Relaxed structures from a DFT study of cyclo[CH2CH2CH2CH2CH2CH] adsorbed on Mo/N-terminated β-Mo2N(001)

They can include metastable forms and reference structures, such as a clean host or a free molecule. Learned potentials proposed many of the starting structures, and made any amorphous part.

A slab (C6H11Mo72N36), relaxed in rev-vdW-DF2 with the first 72 atoms held:
125
Lattice="12.0037 0 0 -3.0009 9.0027 0 0 0 27.5" pbc="T T F"
Mo 1.511 1.5 6
Mo 7.512 1.5 6
Mo -1.49 4.501 6
Mo 4.511 4.501 6
Mo 1.51 7.502 6
Mo 7.512 7.502 6
N 0.01 0 6.094
N 6.012 0 6.094
N 3.011 3.001 6.094
N 9.013 3.001 6.094
N 0.01 6.002 6.094
N 6.012 6.002 6.094
Mo 4.511 1.5 6.189
Mo 10.513 1.5 6.189
Mo 1.511 4.501 6.189
Mo 7.512 4.501 6.189
Mo -1.49 7.502 6.189
Mo 4.511 7.502 6.189
Mo 3.011 0 7.997
Mo 9.013 0 7.997
Mo 0.01 3.001 7.997
Mo 6.012 3.001 7.997
Mo 3.011 6.002 7.997
Mo 9.013 6.002 7.997
N 1.511 1.5 8.091
N 7.512 1.5 8.091
N -1.49 4.501 8.091
N 4.511 4.501 8.091
N 1.51 7.502 8.091
N 7.512 7.502 8.091
Mo 0.01 0 8.185
Mo 6.012 0 8.185
Mo 3.011 3.001 8.185
Mo 9.013 3.001 8.185
Mo 0.01 6.002 8.185
Mo 6.012 6.002 8.185
Mo 4.511 1.5 9.993
Mo 10.513 1.5 9.993
Mo 1.511 4.501 9.993
Mo 7.512 4.501 9.993
Mo -1.49 7.502 9.993
Mo 4.511 7.502 9.993
N 3.011 0 10.088
N 9.013 0 10.088
N 0.01 3.001 10.088
N 6.012 3.001 10.088
N 3.011 6.002 10.088
N 9.013 6.002 10.088
Mo 1.511 1.5 10.182
Mo 7.512 1.5 10.182
Mo -1.49 4.501 10.182
Mo 4.511 4.501 10.182
Mo 1.51 7.502 10.182
Mo 7.512 7.502 10.182
Mo 0.01 0 11.99
Mo 6.012 0 11.99
Mo 3.011 3.001 11.99
Mo 9.013 3.001 11.99
Mo 0.01 6.002 11.99
Mo 6.012 6.002 11.99
N 4.511 1.5 12.084
N 10.513 1.5 12.084
N 1.511 4.501 12.084
N 7.512 4.501 12.084
N -1.49 7.502 12.084
N 4.511 7.502 12.084
Mo 3.011 0 12.178
Mo 9.013 0 12.178
Mo 0.01 3.001 12.178
Mo 6.012 3.001 12.178
Mo 3.011 6.002 12.178
Mo 9.013 6.002 12.178
N 6.016 5.998 14.009
N 0.011 0 14.059
N 3.009 3.005 14.062
N 9.011 3.001 14.067
N 0.01 6.002 14.063
Mo 7.496 7.483 14.146
N 3.014 8.999 14.051
Mo 1.514 1.498 14.164
Mo 7.518 1.493 14.166
Mo -1.487 4.492 14.164
Mo 4.53 4.521 14.159
Mo 1.522 7.498 14.164
Mo 4.52 1.506 14.267
Mo 10.511 1.501 14.266
Mo 1.507 4.503 14.262
Mo 7.487 4.517 14.283
Mo -1.497 7.499 14.258
Mo 4.521 7.487 14.282
Mo 9.033 0.016 15.976
Mo 0.011 3.002 15.975
Mo 6.005 2.991 15.983
Mo 2.993 5.979 15.986
Mo 9.032 6.017 15.973
Mo 0.01 8.995 15.98
Mo 0.033 0.018 16.055
Mo 6.009 0.008 16.059
Mo 2.998 2.971 16.054
Mo 9.009 3.033 16.061
Mo -0.024 5.997 16.058
Mo 5.954 6.055 16.169
N 1.51 1.502 16.341
N 7.518 1.507 16.32
N -1.49 4.495 16.347
N 4.504 4.481 16.281
N 1.495 7.5 16.308
N 7.537 7.501 16.264
H 3.646 8.127 17.89
H 3.064 5.692 18.197
H 6.079 8.614 18.206
C 5.826 6.413 18.38
H 6.894 6.207 18.598
C 5.541 7.851 18.84
H 5.133 4.398 18.852
C 4.058 8.205 18.935
C 4.988 5.431 19.209
C 3.503 5.779 19.234
H 6.911 0.234 19.288
H 2.188 7.445 19.729
H 2.93 5.038 19.816
C 3.261 7.194 19.753
H 5.989 8.032 19.841
H 5.333 5.441 20.266
H 3.581 7.243 20.81

A slab (C6H11Mo72N36), relaxed in rev-vdW-DF2 with the first 72 atoms held:
125
Lattice="12.0037 0 0 -3.0009 9.0027 0 0 0 27.5" pbc="T T F"
Mo 1.511 1.5 6
Mo 7.512 1.5 6
Mo -1.49 4.501 6
Mo 4.511 4.501 6
Mo 1.51 7.502 6
Mo 7.512 7.502 6
N 0.01 0 6.094
N 6.012 0 6.094
N 3.011 3.001 6.094
N 9.013 3.001 6.094
N 0.01 6.002 6.094
N 6.012 6.002 6.094
Mo 4.511 1.5 6.189
Mo 10.513 1.5 6.189
Mo 1.511 4.501 6.189
Mo 7.512 4.501 6.189
Mo -1.49 7.502 6.189
Mo 4.511 7.502 6.189
Mo 3.011 0 7.997
Mo 9.013 0 7.997
Mo 0.01 3.001 7.997
Mo 6.012 3.001 7.997
Mo 3.011 6.002 7.997
Mo 9.013 6.002 7.997
N 1.511 1.5 8.091
N 7.512 1.5 8.091
N -1.49 4.501 8.091
N 4.511 4.501 8.091
N 1.51 7.502 8.091
N 7.512 7.502 8.091
Mo 0.01 0 8.185
Mo 6.012 0 8.185
Mo 3.011 3.001 8.185
Mo 9.013 3.001 8.185
Mo 0.01 6.002 8.185
Mo 6.012 6.002 8.185
Mo 4.511 1.5 9.993
Mo 10.513 1.5 9.993
Mo 1.511 4.501 9.993
Mo 7.512 4.501 9.993
Mo -1.49 7.502 9.993
Mo 4.511 7.502 9.993
N 3.011 0 10.088
N 9.013 0 10.088
N 0.01 3.001 10.088
N 6.012 3.001 10.088
N 3.011 6.002 10.088
N 9.013 6.002 10.088
Mo 1.511 1.5 10.182
Mo 7.512 1.5 10.182
Mo -1.49 4.501 10.182
Mo 4.511 4.501 10.182
Mo 1.51 7.502 10.182
Mo 7.512 7.502 10.182
Mo 0.01 0 11.99
Mo 6.012 0 11.99
Mo 3.011 3.001 11.99
Mo 9.013 3.001 11.99
Mo 0.01 6.002 11.99
Mo 6.012 6.002 11.99
N 4.511 1.5 12.084
N 10.513 1.5 12.084
N 1.511 4.501 12.084
N 7.512 4.501 12.084
N -1.49 7.502 12.084
N 4.511 7.502 12.084
Mo 3.011 0 12.178
Mo 9.013 0 12.178
Mo 0.01 3.001 12.178
Mo 6.012 3.001 12.178
Mo 3.011 6.002 12.178
Mo 9.013 6.002 12.178
N 6.011 0 14.04
N 3.009 2.999 14.041
N 0.009 0.001 14.066
Mo 7.512 1.498 14.121
N 9.015 3.004 14.054
Mo 4.51 4.503 14.123
N 0.01 6.002 14.068
N 6.015 6.001 14.057
Mo 1.516 1.511 14.165
Mo -1.488 4.501 14.165
Mo 1.517 7.509 14.164
Mo 7.515 7.498 14.161
Mo 4.517 1.507 14.274
Mo 10.514 1.498 14.262
Mo 1.519 4.502 14.271
Mo 7.529 4.516 14.256
Mo -1.489 7.506 14.267
Mo 4.502 7.503 14.273
Mo -0.001 2.992 15.984
Mo 9.046 3.015 16.048
Mo 3.006 5.997 15.985
Mo 6.022 6.04 16.049
Mo 9.011 5.997 15.979
Mo -0.019 8.977 15.966
Mo 6.015 9.002 15.977
Mo 6.006 0 16.069
Mo 3.01 2.995 16.068
Mo 5.967 2.953 16.054
Mo 0.005 5.984 16.064
Mo 8.996 8.997 16.063
N 7.549 1.494 16.24
N 4.511 4.533 16.245
N 1.496 1.499 16.314
N -1.486 4.508 16.347
N 1.499 7.497 16.313
N 7.523 7.5 16.344
H 5.326 0.407 18.049
H 3.438 2.306 18.053
C 5.595 2.566 18.259
H 7.01 0.926 18.517
H 3.962 3.983 18.535
C 5.942 1.134 18.676
C 4.166 2.913 18.687
H 6.289 3.255 18.78
H 3.457 0.421 19.754
C 5.563 0.753 20.117
C 3.792 2.526 20.127
H 2.729 2.754 20.31
H 2.79 8.692 20.293
C 4.094 1.055 20.403
H 6.201 1.337 20.805
H 4.382 3.158 20.816
H 3.839 0.794 21.442

A slab (C6H11Mo72N36), relaxed in rev-vdW-DF2 with the first 72 atoms held:
125
Lattice="12.0037 0 0 -3.0009 9.0027 0 0 0 27.5" pbc="T T F"
Mo 1.511 1.5 6
Mo 7.512 1.5 6
Mo -1.49 4.501 6
Mo 4.511 4.501 6
Mo 1.51 7.502 6
Mo 7.512 7.502 6
N 0.01 0 6.094
N 6.012 0 6.094
N 3.011 3.001 6.094
N 9.013 3.001 6.094
N 0.01 6.002 6.094
N 6.012 6.002 6.094
Mo 4.511 1.5 6.189
Mo 10.513 1.5 6.189
Mo 1.511 4.501 6.189
Mo 7.512 4.501 6.189
Mo -1.49 7.502 6.189
Mo 4.511 7.502 6.189
Mo 3.011 0 7.997
Mo 9.013 0 7.997
Mo 0.01 3.001 7.997
Mo 6.012 3.001 7.997
Mo 3.011 6.002 7.997
Mo 9.013 6.002 7.997
N 1.511 1.5 8.091
N 7.512 1.5 8.091
N -1.49 4.501 8.091
N 4.511 4.501 8.091
N 1.51 7.502 8.091
N 7.512 7.502 8.091
Mo 0.01 0 8.185
Mo 6.012 0 8.185
Mo 3.011 3.001 8.185
Mo 9.013 3.001 8.185
Mo 0.01 6.002 8.185
Mo 6.012 6.002 8.185
Mo 4.511 1.5 9.993
Mo 10.513 1.5 9.993
Mo 1.511 4.501 9.993
Mo 7.512 4.501 9.993
Mo -1.49 7.502 9.993
Mo 4.511 7.502 9.993
N 3.011 0 10.088
N 9.013 0 10.088
N 0.01 3.001 10.088
N 6.012 3.001 10.088
N 3.011 6.002 10.088
N 9.013 6.002 10.088
Mo 1.511 1.5 10.182
Mo 7.512 1.5 10.182
Mo -1.49 4.501 10.182
Mo 4.511 4.501 10.182
Mo 1.51 7.502 10.182
Mo 7.512 7.502 10.182
Mo 0.01 0 11.99
Mo 6.012 0 11.99
Mo 3.011 3.001 11.99
Mo 9.013 3.001 11.99
Mo 0.01 6.002 11.99
Mo 6.012 6.002 11.99
N 4.511 1.5 12.084
N 10.513 1.5 12.084
N 1.511 4.501 12.084
N 7.512 4.501 12.084
N -1.49 7.502 12.084
N 4.511 7.502 12.084
Mo 3.011 0 12.178
Mo 9.013 0 12.178
Mo 0.01 3.001 12.178
Mo 6.012 3.001 12.178
Mo 3.011 6.002 12.178
Mo 9.013 6.002 12.178
N 6.005 0.01 14.045
N 3.011 3.006 14.062
N 9.023 2.987 14.062
N 0.012 5.999 14.057
N 6.011 6.001 14.078
Mo 7.497 7.486 14.142
N -2.988 8.999 14.057
Mo 1.517 1.497 14.162
Mo 7.529 1.489 14.171
Mo -1.471 4.48 14.157
Mo 4.544 4.507 14.169
Mo 7.513 4.488 14.245
Mo 1.514 7.495 14.154
Mo 4.492 7.512 14.237
Mo 4.521 1.518 14.26
Mo 10.53 1.502 14.259
Mo 1.507 4.497 14.261
Mo -1.503 7.49 14.255
Mo 5.994 0.034 16.04
Mo 0.018 2.995 15.98
Mo 6.012 3.007 15.99
Mo 2.991 5.988 15.966
Mo 9.051 5.985 15.959
Mo 5.985 8.948 16.011
Mo 0.006 8.992 15.98
Mo 0.056 0.038 16.056
Mo 3 2.974 16.058
Mo 9.015 3.008 16.056
Mo -0.014 6.006 16.051
Mo 5.963 6.122 16.171
N 7.617 7.507 16.231
N 1.532 1.509 16.349
N 7.514 1.511 16.328
N -1.469 4.48 16.339
N 4.494 4.493 16.288
N 1.502 7.508 16.3
H 6.654 5.487 17.91
C 5.47 7.435 17.96
H 6.034 8.433 18.028
H 2.884 5.922 18.104
H 3.48 8.342 18.237
C 6.376 6.392 18.608
C 4.166 7.616 18.73
H 4.407 4.384 18.82
H 7.38 6.794 18.821
C 3.42 6.316 19.012
C 4.345 5.203 19.556
H 2.584 6.521 19.699
H 4.391 8.101 19.703
C 5.759 5.713 19.835
H 6.403 4.879 20.157
H 3.918 4.767 20.471
H 5.752 6.442 20.664

A slab (C6H11Mo72N36), relaxed in rev-vdW-DF2 with the first 72 atoms held:
125
Lattice="12.0037 0 0 -3.0009 9.0027 0 0 0 27.5" pbc="T T F"
Mo 1.511 1.5 6
Mo 7.512 1.5 6
Mo -1.49 4.501 6
Mo 4.511 4.501 6
Mo 1.51 7.502 6
Mo 7.512 7.502 6
N 0.01 0 6.094
N 6.012 0 6.094
N 3.011 3.001 6.094
N 9.013 3.001 6.094
N 0.01 6.002 6.094
N 6.012 6.002 6.094
Mo 4.511 1.5 6.189
Mo 10.513 1.5 6.189
Mo 1.511 4.501 6.189
Mo 7.512 4.501 6.189
Mo -1.49 7.502 6.189
Mo 4.511 7.502 6.189
Mo 3.011 0 7.997
Mo 9.013 0 7.997
Mo 0.01 3.001 7.997
Mo 6.012 3.001 7.997
Mo 3.011 6.002 7.997
Mo 9.013 6.002 7.997
N 1.511 1.5 8.091
N 7.512 1.5 8.091
N -1.49 4.501 8.091
N 4.511 4.501 8.091
N 1.51 7.502 8.091
N 7.512 7.502 8.091
Mo 0.01 0 8.185
Mo 6.012 0 8.185
Mo 3.011 3.001 8.185
Mo 9.013 3.001 8.185
Mo 0.01 6.002 8.185
Mo 6.012 6.002 8.185
Mo 4.511 1.5 9.993
Mo 10.513 1.5 9.993
Mo 1.511 4.501 9.993
Mo 7.512 4.501 9.993
Mo -1.49 7.502 9.993
Mo 4.511 7.502 9.993
N 3.011 0 10.088
N 9.013 0 10.088
N 0.01 3.001 10.088
N 6.012 3.001 10.088
N 3.011 6.002 10.088
N 9.013 6.002 10.088
Mo 1.511 1.5 10.182
Mo 7.512 1.5 10.182
Mo -1.49 4.501 10.182
Mo 4.511 4.501 10.182
Mo 1.51 7.502 10.182
Mo 7.512 7.502 10.182
Mo 0.01 0 11.99
Mo 6.012 0 11.99
Mo 3.011 3.001 11.99
Mo 9.013 3.001 11.99
Mo 0.01 6.002 11.99
Mo 6.012 6.002 11.99
N 4.511 1.5 12.084
N 10.513 1.5 12.084
N 1.511 4.501 12.084
N 7.512 4.501 12.084
N -1.49 7.502 12.084
N 4.511 7.502 12.084
Mo 3.011 0 12.178
Mo 9.013 0 12.178
Mo 0.01 3.001 12.178
Mo 6.012 3.001 12.178
Mo 3.011 6.002 12.178
Mo 9.013 6.002 12.178
N 9.017 2.999 14.012
N 6.008 0.004 14.059
Mo 7.529 1.518 14.149
N 3.011 3.002 14.066
N 0.009 6.003 14.058
N 6.016 5.996 14.058
N -2.991 8.999 14.067
Mo 1.516 1.49 14.163
Mo 4.517 4.495 14.168
Mo 10.496 4.482 14.154
Mo 1.51 7.504 14.161
Mo 7.524 7.494 14.167
Mo 4.504 1.5 14.265
Mo 10.495 1.516 14.275
Mo 1.5 4.498 14.26
Mo 7.52 4.493 14.283
Mo -1.488 7.506 14.268
Mo 4.515 7.513 14.26
Mo 3.01 0.002 15.976
Mo 0.027 3.007 15.976
Mo 6.018 3.007 15.989
Mo 3.009 6 15.978
Mo 5.979 6.036 16.048
Mo 9.004 5.994 15.989
Mo 6.001 8.99 15.977
Mo 0 0.034 16.06
Mo 2.982 3.006 16.062
Mo 0.032 6.015 16.053
Mo 2.999 8.976 16.054
Mo 8.976 3.041 16.162
N 1.513 1.496 16.345
N 7.511 1.475 16.266
N -1.46 4.497 16.272
N 4.496 4.508 16.32
N 1.508 7.505 16.339
N 7.512 7.515 16.324
H 6.399 3.617 18.003
H 8.373 5.611 17.999
C 8.556 3.458 18.337
H 6.955 2.014 18.63
H 9.983 5.074 18.625
C 7.12 3.098 18.72
C 8.901 4.899 18.717
H 9.239 2.784 18.893
H 6.341 5.65 19.547
C 6.654 3.581 20.102
C 8.415 5.362 20.099
H 5.583 3.354 20.236
H 8.63 6.436 20.23
C 6.928 5.071 20.29
H 7.203 3.008 20.872
H 8.995 4.821 20.869
H 6.59 5.408 21.283

A slab (C6H11Mo72N36), relaxed in rev-vdW-DF2 with the first 72 atoms held:
125
Lattice="12.0037 0 0 -3.0009 9.0027 0 0 0 27.5" pbc="T T F"
Mo 1.511 1.5 6
Mo 7.512 1.5 6
Mo -1.49 4.501 6
Mo 4.511 4.501 6
Mo 1.51 7.502 6
Mo 7.512 7.502 6
N 0.01 0 6.094
N 6.012 0 6.094
N 3.011 3.001 6.094
N 9.013 3.001 6.094
N 0.01 6.002 6.094
N 6.012 6.002 6.094
Mo 4.511 1.5 6.189
Mo 10.513 1.5 6.189
Mo 1.511 4.501 6.189
Mo 7.512 4.501 6.189
Mo -1.49 7.502 6.189
Mo 4.511 7.502 6.189
Mo 3.011 0 7.997
Mo 9.013 0 7.997
Mo 0.01 3.001 7.997
Mo 6.012 3.001 7.997
Mo 3.011 6.002 7.997
Mo 9.013 6.002 7.997
N 1.511 1.5 8.091
N 7.512 1.5 8.091
N -1.49 4.501 8.091
N 4.511 4.501 8.091
N 1.51 7.502 8.091
N 7.512 7.502 8.091
Mo 0.01 0 8.185
Mo 6.012 0 8.185
Mo 3.011 3.001 8.185
Mo 9.013 3.001 8.185
Mo 0.01 6.002 8.185
Mo 6.012 6.002 8.185
Mo 4.511 1.5 9.993
Mo 10.513 1.5 9.993
Mo 1.511 4.501 9.993
Mo 7.512 4.501 9.993
Mo -1.49 7.502 9.993
Mo 4.511 7.502 9.993
N 3.011 0 10.088
N 9.013 0 10.088
N 0.01 3.001 10.088
N 6.012 3.001 10.088
N 3.011 6.002 10.088
N 9.013 6.002 10.088
Mo 1.511 1.5 10.182
Mo 7.512 1.5 10.182
Mo -1.49 4.501 10.182
Mo 4.511 4.501 10.182
Mo 1.51 7.502 10.182
Mo 7.512 7.502 10.182
Mo 0.01 0 11.99
Mo 6.012 0 11.99
Mo 3.011 3.001 11.99
Mo 9.013 3.001 11.99
Mo 0.01 6.002 11.99
Mo 6.012 6.002 11.99
N 4.511 1.5 12.084
N 10.513 1.5 12.084
N 1.511 4.501 12.084
N 7.512 4.501 12.084
N -1.49 7.502 12.084
N 4.511 7.502 12.084
Mo 3.011 0 12.178
Mo 9.013 0 12.178
Mo 0.01 3.001 12.178
Mo 6.012 3.001 12.178
Mo 3.011 6.002 12.178
Mo 9.013 6.002 12.178
N 6.012 0 14.041
N 6.014 6.003 14.041
N 3.008 3.001 14.057
N 9.013 3 14.068
Mo 4.513 4.499 14.122
N 0.008 5.998 14.054
Mo 1.511 7.504 14.122
N -2.99 9.001 14.066
Mo 1.508 1.504 14.161
Mo 7.505 1.494 14.164
Mo -1.493 4.502 14.165
Mo 7.507 7.492 14.165
Mo 4.521 1.499 14.273
Mo 10.512 1.497 14.267
Mo 1.494 4.487 14.256
Mo 7.504 4.5 14.271
Mo -1.491 7.505 14.262
Mo 4.506 7.495 14.275
Mo 3.008 0.001 15.977
Mo 9.041 0.025 15.966
Mo 0.011 3.005 15.979
Mo 3 2.962 16.049
Mo 6.017 3.005 15.984
Mo -0.023 5.988 16.048
Mo 9.024 6.011 15.984
Mo 0.026 0.005 16.063
Mo 6.018 -0.001 16.069
Mo 9.017 3.018 16.064
Mo 3.056 6.048 16.053
Mo 6.012 6.007 16.069
N 4.512 4.469 16.243
N 1.475 7.508 16.241
N 1.499 1.502 16.344
N 7.523 1.505 16.314
N -1.495 4.495 16.346
N 7.526 7.503 16.314
H 5.59 6.695 18.058
H 3.695 8.584 18.059
C 3.432 6.425 18.258
H 5.072 5.012 18.524
H 2.014 8.059 18.524
C 4.862 6.079 18.684
C 3.082 7.853 18.684
H 2.741 5.731 18.777
H 5.564 8.564 19.777
C 5.232 6.455 20.128
C 3.457 8.224 20.128
H 6.227 0.284 20.312
H 6.295 6.229 20.312
C 4.925 7.923 20.417
H 4.643 5.815 20.81
H 2.818 7.633 20.81
H 5.176 8.175 21.459
